Relaxed surfaces of Nb4V12B9Si (P4/mcc)

Miller indices refer to the conventional cell with roughly a = 5.8 Å, c = 17.0 Å. A slab's termination, or an adsorbate's site, needn't be the most stable one. Unless it was free, the lattice is the bulk crystal's, which may come from another functional.

A (001) slab (36 B, 16 Nb, 4 Si and 48 V atoms), relaxed in r2SCAN:
104
Lattice="8.2401 0 0 0 8.2401 0 0 0 31.7775" pbc="T T F"
Si 0 0 7.383
B 4.12 0 7.86
V 2.134 0.509 8.532
V 6.106 7.731 8.532
V 4.692 1.955 8.569
V 7.658 2.05 8.577
V 2.072 3.56 8.607
V 6.169 4.68 8.607
V 0.582 6.19 8.577
V 3.548 6.286 8.569
B 1.162 2.05 9.922
B 2.964 2.064 9.94
B 6.167 2.967 9.943
V 4.12 4.12 9.938
B 2.073 5.273 9.943
B 5.276 6.176 9.94
B 7.078 6.19 9.922
V 0 0 9.981
B 6.188 1.157 9.971
V 0 4.12 9.951
B 2.052 7.083 9.971
V 4.12 0 10.067
Nb 2.055 0.586 11.649
Nb 4.703 2.069 11.649
Nb 7.662 2.071 11.64
Nb 2.057 3.542 11.637
Nb 6.183 4.698 11.637
Nb 0.578 6.169 11.64
Nb 3.538 6.171 11.649
Nb 6.185 7.654 11.649
V 0 0 13.299
V 4.12 0 13.32
B 6.193 1.144 13.316
B 1.14 2.053 13.315
B 2.978 2.074 13.316
B 6.171 2.983 13.317
V 0 4.12 13.324
V 4.12 4.12 13.305
B 2.069 5.257 13.317
B 5.262 6.166 13.316
B 7.1 6.187 13.315
B 2.047 7.096 13.316
V 2.115 0.622 14.739
V 4.743 2.005 14.744
V 7.619 2.117 14.744
V 2.004 3.499 14.745
V 6.236 4.741 14.745
V 0.621 6.123 14.744
V 3.497 6.235 14.744
V 6.125 7.619 14.739
Si 0 0 15.888
B 4.12 0 15.891
B 0 4.12 15.887
Si 4.12 4.12 15.89
V 6.124 0.621 17.032
V 3.499 2.003 17.033
V 0.623 2.115 17.033
V 6.235 3.498 17.038
V 2.005 4.742 17.038
V 7.617 6.125 17.033
V 4.741 6.237 17.033
V 2.116 7.619 17.032
V 0 0 18.472
V 4.12 0 18.453
B 2.051 1.137 18.461
B 7.098 2.046 18.461
B 5.26 2.067 18.462
B 2.073 2.976 18.462
V 0 4.12 18.458
V 4.12 4.12 18.478
B 6.167 5.264 18.462
B 1.142 6.194 18.461
B 2.98 6.173 18.462
B 6.189 7.103 18.461
Nb 6.177 0.578 20.14
Nb 3.542 2.049 20.137
Nb 0.583 2.051 20.128
Nb 6.175 3.534 20.128
Nb 2.065 4.706 20.128
Nb 4.698 6.191 20.137
Nb 7.658 6.189 20.128
Nb 2.063 7.662 20.14
V 0 4.12 21.71
V 0 0 21.839
V 4.12 0 21.827
B 2.047 1.153 21.835
B 7.084 2.056 21.837
B 2.068 2.963 21.807
V 4.12 4.12 21.797
B 6.172 5.277 21.807
B 1.156 6.184 21.837
B 6.193 7.087 21.835
B 5.282 2.07 21.856
B 2.958 6.17 21.856
V 6.192 0.56 23.17
V 3.538 2.07 23.201
V 0.572 2.166 23.208
V 6.254 3.611 23.245
V 1.986 4.629 23.245
V 7.668 6.075 23.208
V 4.702 6.171 23.201
V 2.048 7.68 23.17
B 0 4.12 23.917
Si 4.12 4.12 24.394

A (001) slab (18 B, 8 Nb, 2 Si and 24 V atoms), relaxed in r2SCAN with the first 26 atoms held:
52
Lattice="5.8266 0 0 0 5.8266 0 0 0 30.6357" pbc="T T F"
Nb 3.952 1.046 11.639
Nb 1.046 1.874 11.639
Nb 4.781 3.952 11.639
Nb 1.874 4.781 11.639
V 0 0 13.297
B 2.254 0.642 13.313
B 5.184 2.254 13.313
V 2.913 2.913 13.321
B 0.642 3.573 13.313
B 3.573 5.184 13.313
V 3.888 1.054 14.747
V 1.054 1.938 14.747
V 4.773 3.888 14.747
V 1.938 4.773 14.747
Si 0 0 15.889
B 2.913 2.913 15.889
V 1.938 1.054 17.031
V 4.773 1.938 17.031
V 1.054 3.888 17.031
V 3.888 4.773 17.031
V 0 0 18.48
B 3.573 0.642 18.464
B 0.642 2.254 18.464
V 2.913 2.913 18.456
B 5.184 3.573 18.464
B 2.254 5.184 18.464
Si 0 0 7.406
B 2.913 2.913 7.888
V 3.938 1.12 8.529
V 1.12 1.888 8.529
V 4.706 3.938 8.529
V 1.888 4.706 8.529
B 2.264 0.63 9.944
B 5.197 2.264 9.944
B 0.63 3.562 9.944
B 3.562 5.197 9.944
V 0 0 9.993
V 2.913 2.913 10.075
Nb 1.871 1.047 20.134
Nb 4.779 1.871 20.134
Nb 1.047 3.956 20.134
Nb 3.956 4.779 20.134
V 0 0 21.827
B 3.555 0.64 21.832
B 0.64 2.272 21.832
V 2.913 2.913 21.834
B 5.186 3.555 21.832
B 2.272 5.186 21.832
V 1.865 1.048 23.188
V 4.779 1.865 23.188
V 1.048 3.962 23.188
V 3.962 4.779 23.188

A (103) slab (54 B, 24 Nb, 6 Si and 72 V atoms), relaxed in r2SCAN:
156
Lattice="5.8266 0 0 0 24.3816 0 0 0 26.2235" pbc="T T F"
B 5.157 9.063 7.48
B 2.243 21.176 7.477
V 4.684 6.912 7.656
Nb 4.021 11.172 7.738
V 1.855 18.954 7.72
Nb 1.113 23.302 7.74
V 2.964 8.554 7.807
V 0.064 20.698 7.806
B 0.706 1.268 7.873
Si 5.806 4.653 7.935
B 3.617 13.508 7.856
V 4.573 15.372 8.02
V 1.886 3.01 8.144
V 2.925 0.875 8.194
V 1.851 6.284 8.207
B 0.627 8.16 8.195
V 5.816 13.049 8.174
B 3.571 20.315 8.18
Nb 1.024 10.54 8.316
B 2.949 16.943 8.308
V 4.709 18.365 8.263
Nb 3.93 22.702 8.315
B 2.278 12.589 8.539
B 5.228 0.342 8.578
V 2.084 14.79 8.681
V 4.896 2.472 8.778
B 0.605 19.169 9.448
B 3.527 6.971 9.458
V 3.899 4.706 9.616
V 1.056 16.984 9.598
B 5.188 11.425 9.749
V 5.81 6.505 9.841
Nb 4.774 9.028 9.791
Nb 1.874 21.198 9.796
B 2.27 23.577 9.761
V 2.907 18.698 9.877
V 1.075 1.094 9.995
V 3.888 13.262 10.024
B 2.94 2.585 10.141
Si 0.023 14.787 10.064
V 1.055 4.032 10.184
V 2.924 10.939 10.181
V 3.916 16.298 10.201
V 0.018 23.098 10.178
B 2.243 6.031 10.338
Nb 1.848 8.435 10.316
Nb 4.769 20.618 10.319
B 5.172 18.223 10.37
V 3.932 0.476 10.511
V 1.084 12.631 10.557
B 0.649 10.473 10.664
B 3.581 22.658 10.66
B 5.185 4.877 11.458
B 2.256 17.069 11.489
V 4.786 2.699 11.586
V 1.955 14.843 11.626
Nb 3.946 6.928 11.805
B 3.556 9.316 11.811
Nb 1.038 19.127 11.811
B 0.632 21.514 11.809
V 2.918 4.405 11.922
V 4.777 11.247 11.928
V 0.009 16.612 11.943
V 1.957 23.367 11.994
Si 5.825 0.506 12.126
B 2.905 12.72 12.113
V 1.949 2.06 12.207
V 4.784 14.213 12.245
V 5.823 8.845 12.25
V 2.913 21.043 12.274
B 0.649 3.934 12.377
Nb 1.033 6.334 12.38
B 3.573 16.139 12.385
Nb 3.946 18.531 12.382
V 1.931 10.607 12.542
V 4.76 22.723 12.611
B 2.245 8.385 12.706
B 5.177 20.563 12.726
B 3.581 2.783 13.518
B 0.65 14.986 13.497
V 1.067 12.827 13.613
V 3.896 0.561 13.681
Nb 4.793 4.833 13.844
B 5.177 7.233 13.846
Nb 1.881 17.018 13.841
B 2.253 19.41 13.838
V 2.914 14.506 13.95
V 0.003 2.323 13.973
V 3.877 9.108 14.016
V 1.043 21.336 13.979
Si 0.002 10.662 14.097
B 2.921 22.829 14.11
V 3.87 12.182 14.229
V 2.908 6.762 14.301
V 5.817 18.937 14.281
V 1.049 24.302 14.295
B 2.271 1.852 14.413
Nb 1.88 4.239 14.419
B 5.194 14.035 14.414
Nb 4.789 16.422 14.413
V 1.041 8.469 14.638
V 3.871 20.706 14.598
B 3.57 18.48 14.735
B 0.641 6.29 14.766
B 5.178 0.694 15.559
B 2.246 12.891 15.563
V 1.895 10.692 15.712
V 4.742 22.918 15.667
Nb 3.978 2.732 15.907
B 3.583 5.136 15.885
Nb 1.058 14.931 15.904
B 0.654 17.326 15.853
V 2.903 0.229 16.042
V 4.771 7.135 16.04
V 5.808 12.451 16.046
V 1.91 19.251 16.022
B 2.886 8.583 16.082
V 4.752 10.073 16.229
Si 5.803 20.762 16.159
V 1.938 22.287 16.199
V 2.919 16.851 16.346
Nb 1.053 2.139 16.432
V 0.017 4.662 16.383
Nb 3.952 14.351 16.428
B 3.556 11.972 16.462
B 0.639 24.124 16.475
V 1.928 6.461 16.608
V 4.771 18.565 16.625
B 2.299 4.197 16.765
B 5.222 16.38 16.775
V 0.93 8.696 17.446
V 3.742 20.759 17.543
B 0.598 10.825 17.646
B 3.549 22.96 17.684
Nb 4.803 0.627 17.908
Nb 1.896 12.847 17.909
B 2.877 18.606 17.915
B 5.2 3.008 18.029
V 3.976 4.884 18.017
V 2.902 10.292 18.029
B 2.256 15.234 18.044
V 1.118 17.184 17.961
V 0.011 22.5 18.05
V 3.94 8.157 18.079
V 1.254 20.177 18.204
Si 0.021 6.515 18.288
V 2.862 2.613 18.416
B 5.121 9.9 18.35
V 5.763 14.851 18.418
B 2.21 22.041 18.368
Nb 4.714 12.247 18.483
V 3.971 16.595 18.504
Nb 1.805 24.377 18.485
V 1.142 4.255 18.568
B 0.67 2.105 18.744
B 3.584 14.373 18.747

A (102) slab (54 B, 24 Nb, 6 Si and 72 V atoms), relaxed in r2SCAN with the first 58 atoms held:
156
Lattice="5.8266 0 0 0 20.6086 0 0 0 29.0179" pbc="T T F"
B 5.184 0.314 12.017
B 0.642 10.618 12.017
V 1.938 8.757 12.196
V 3.888 19.062 12.196
Si 0 7.22 12.419
Si 0 17.524 12.419
V 1.938 5.682 12.643
V 3.888 15.986 12.643
B 0.642 3.821 12.822
B 5.184 14.125 12.822
Nb 1.046 1.48 13.276
B 3.573 9.707 13.346
Nb 4.781 11.784 13.276
B 2.254 20.011 13.346
V 2.913 3.455 13.37
V 4.773 5.182 13.372
V 2.913 13.759 13.37
V 1.054 15.486 13.372
B 5.184 3.075 13.91
V 3.888 7.565 13.934
V 0 9.357 13.885
B 0.642 13.38 13.91
V 1.938 17.87 13.934
V 0 19.661 13.885
Nb 3.952 1.012 13.96
Nb 1.874 11.316 13.96
B 2.254 8.981 14.405
B 3.573 19.285 14.405
V 1.054 7.065 14.664
V 4.773 17.37 14.664
B 2.913 5.572 14.822
B 2.913 15.877 14.822
V 1.054 4.079 14.981
V 4.773 14.384 14.981
B 2.254 2.164 15.239
B 3.573 12.468 15.239
V 3.888 3.579 15.71
B 5.184 8.069 15.735
Nb 3.952 10.133 15.685
V 1.938 13.883 15.71
B 0.642 18.374 15.735
Nb 1.874 20.437 15.685
V 0 1.788 15.76
V 0 12.092 15.76
B 3.573 1.438 16.298
V 4.773 5.963 16.272
V 2.913 7.69 16.274
B 2.254 11.742 16.298
V 1.054 16.267 16.272
V 2.913 17.994 16.274
Nb 1.046 9.665 16.368
Nb 4.781 19.969 16.368
B 0.642 7.324 16.822
B 5.184 17.628 16.822
V 1.938 5.463 17.001
V 3.888 15.767 17.001
Si 0 3.925 17.225
Si 0 14.229 17.225
Si 0.062 0.184 7.586
V 3.928 1.618 7.601
Si 5.765 10.488 7.586
V 1.898 11.922 7.601
V 1.868 8.94 8.029
V 3.959 19.245 8.029
B 0.699 7.157 8.123
B 5.128 17.461 8.123
Nb 1.127 4.856 8.439
Nb 4.7 15.16 8.439
V 2.932 6.793 8.55
V 2.894 17.097 8.55
B 2.298 2.685 8.613
B 3.529 12.989 8.613
V 4.863 8.488 8.759
V 0.964 18.792 8.759
V 0.013 2.312 8.985
B 5.232 6.364 8.997
V 5.814 12.616 8.985
B 0.595 16.668 8.997
Nb 3.969 4.307 9.127
Nb 1.857 14.611 9.127
V 1.943 0.519 9.214
V 3.884 10.824 9.214
B 3.594 1.974 9.644
B 2.233 12.278 9.644
V 1.053 10.301 9.859
V 4.773 20.605 9.859
B 2.925 8.85 10.082
B 2.902 19.154 10.082
V 1.079 7.369 10.229
V 4.747 17.673 10.229
B 2.276 5.461 10.394
B 3.551 15.766 10.394
B 0.634 1.068 10.94
Nb 1.882 3.133 10.866
V 0.028 5.075 10.9
V 3.924 6.862 10.878
B 5.193 11.372 10.94
Nb 3.945 13.438 10.866
V 5.799 15.379 10.9
V 1.902 17.166 10.878
V 2.917 0.692 11.494
B 3.583 4.73 11.465
V 4.779 9.256 11.471
V 2.91 10.996 11.494
B 2.244 15.034 11.465
V 1.048 19.56 11.471
Nb 4.785 2.671 11.558
Nb 1.041 12.976 11.558
V 1.949 2.406 17.409
V 3.878 12.711 17.409
B 0.66 0.517 17.627
B 5.166 10.821 17.627
V 4.802 1.884 18.142
Nb 4.774 8.486 18.128
V 1.025 12.188 18.142
Nb 1.053 18.79 18.128
V 2.919 0.166 18.192
B 3.568 6.411 18.188
V 2.908 10.47 18.192
B 2.258 16.716 18.188
Nb 1.87 8.019 18.748
B 0.615 10.073 18.706
Nb 3.956 18.323 18.748
B 5.211 20.377 18.706
V 3.89 4.271 18.767
V 5.816 6.082 18.752
V 1.937 14.575 18.767
V 0.011 16.386 18.752
B 2.242 5.684 19.244
B 3.584 15.988 19.244
V 1.038 3.753 19.42
V 4.789 14.057 19.42
B 2.982 2.265 19.489
B 2.845 12.569 19.489
V 1.063 0.861 19.749
V 4.764 11.165 19.749
B 3.578 9.174 20.155
B 2.249 19.478 20.155
V 3.905 0.296 20.395
V 1.922 10.6 20.395
Nb 3.887 6.814 20.507
Nb 1.94 17.118 20.507
V 5.118 2.553 20.644
V 0.058 8.947 20.635
V 0.708 12.857 20.644
V 5.768 19.251 20.635
B 5.092 4.807 20.709
B 0.734 15.111 20.709
V 2.812 4.085 20.972
B 2.222 8.464 21.023
V 3.014 14.39 20.972
B 3.604 18.768 21.023
Nb 1.083 6.349 21.161
Nb 4.744 16.654 21.161
B 0.64 4.148 21.469
B 5.186 14.452 21.469

A (100) slab (36 B, 16 Nb, 4 Si and 48 V atoms), relaxed in r2SCAN with the first 40 atoms held:
104
Lattice="5.8266 0 0 0 16.9975 0 0 0 25.6128" pbc="T T F"
B 3.573 1.674 10.7
B 2.254 6.825 10.7
B 2.254 10.173 10.7
B 3.573 15.324 10.7
V 0 1.658 11.342
Si 0 4.249 11.342
V 0 6.841 11.342
V 0 10.157 11.342
Si 0 12.748 11.342
V 0 15.339 11.342
B 2.254 1.674 11.984
B 3.573 6.825 11.984
B 3.573 10.173 11.984
B 2.254 15.324 11.984
Nb 3.952 0 12.388
V 3.888 3.108 12.396
V 1.938 5.391 12.396
Nb 1.874 8.499 12.388
V 1.938 11.606 12.396
V 3.888 13.89 12.396
Nb 1.046 0 13.217
Nb 4.781 8.499 13.217
V 1.054 3.108 13.281
V 4.773 5.391 13.281
V 4.773 11.606 13.281
V 1.054 13.89 13.281
B 5.184 1.674 13.596
B 0.642 6.825 13.596
B 0.642 10.173 13.596
B 5.184 15.324 13.596
V 2.913 1.682 14.256
B 2.913 4.249 14.256
V 2.913 6.817 14.256
V 2.913 10.181 14.256
B 2.913 12.748 14.256
V 2.913 15.315 14.256
B 0.642 1.674 14.915
B 5.184 6.825 14.915
B 5.184 10.173 14.915
B 0.642 15.324 14.915
Nb 1.029 0 7.447
Nb 4.798 8.499 7.447
V 1.102 3.329 7.73
V 4.725 5.169 7.73
V 4.725 11.828 7.73
V 1.102 13.668 7.73
B 5.412 1.757 7.838
B 0.415 6.742 7.838
B 0.415 10.256 7.838
B 5.412 15.24 7.838
V 2.994 1.848 8.333
V 2.832 6.651 8.333
V 2.832 10.347 8.333
V 2.994 15.149 8.333
B 2.913 4.249 8.674
B 2.913 12.748 8.674
B 0.76 1.679 9.129
B 5.067 6.819 9.129
B 5.067 10.178 9.129
B 0.76 15.318 9.129
Nb 4.781 0 9.355
Nb 1.046 8.499 9.355
V 4.822 3.095 9.457
V 1.004 5.404 9.457
V 1.004 11.594 9.457
V 4.822 13.902 9.457
Nb 1.915 0 10.257
V 1.959 3.126 10.35
V 3.868 5.373 10.35
Nb 3.912 8.499 10.257
V 3.868 11.624 10.35
V 1.959 13.872 10.35
V 4.795 3.134 15.197
V 1.032 5.365 15.197
V 1.032 11.633 15.197
V 4.795 13.863 15.197
Nb 4.81 0 15.322
Nb 1.017 8.499 15.322
V 1.966 3.099 16.062
V 3.861 5.399 16.062
V 3.861 11.598 16.062
V 1.966 13.898 16.062
Nb 1.85 0 16.178
Nb 3.977 8.499 16.178
B 3.647 1.66 16.461
B 2.18 6.839 16.461
B 2.18 10.159 16.461
B 3.647 15.337 16.461
Si 0 4.249 17.176
Si 0 12.748 17.176
V 0.027 1.725 17.273
V 5.8 6.774 17.273
V 5.8 10.223 17.273
V 0.027 15.273 17.273
B 2.392 1.688 17.702
B 3.434 6.811 17.702
B 3.434 10.187 17.702
B 2.392 15.309 17.702
V 3.799 3.21 17.953
V 2.027 5.288 17.953
V 2.027 11.709 17.953
V 3.799 13.787 17.953
Nb 3.863 0 18.156
Nb 1.964 8.499 18.156
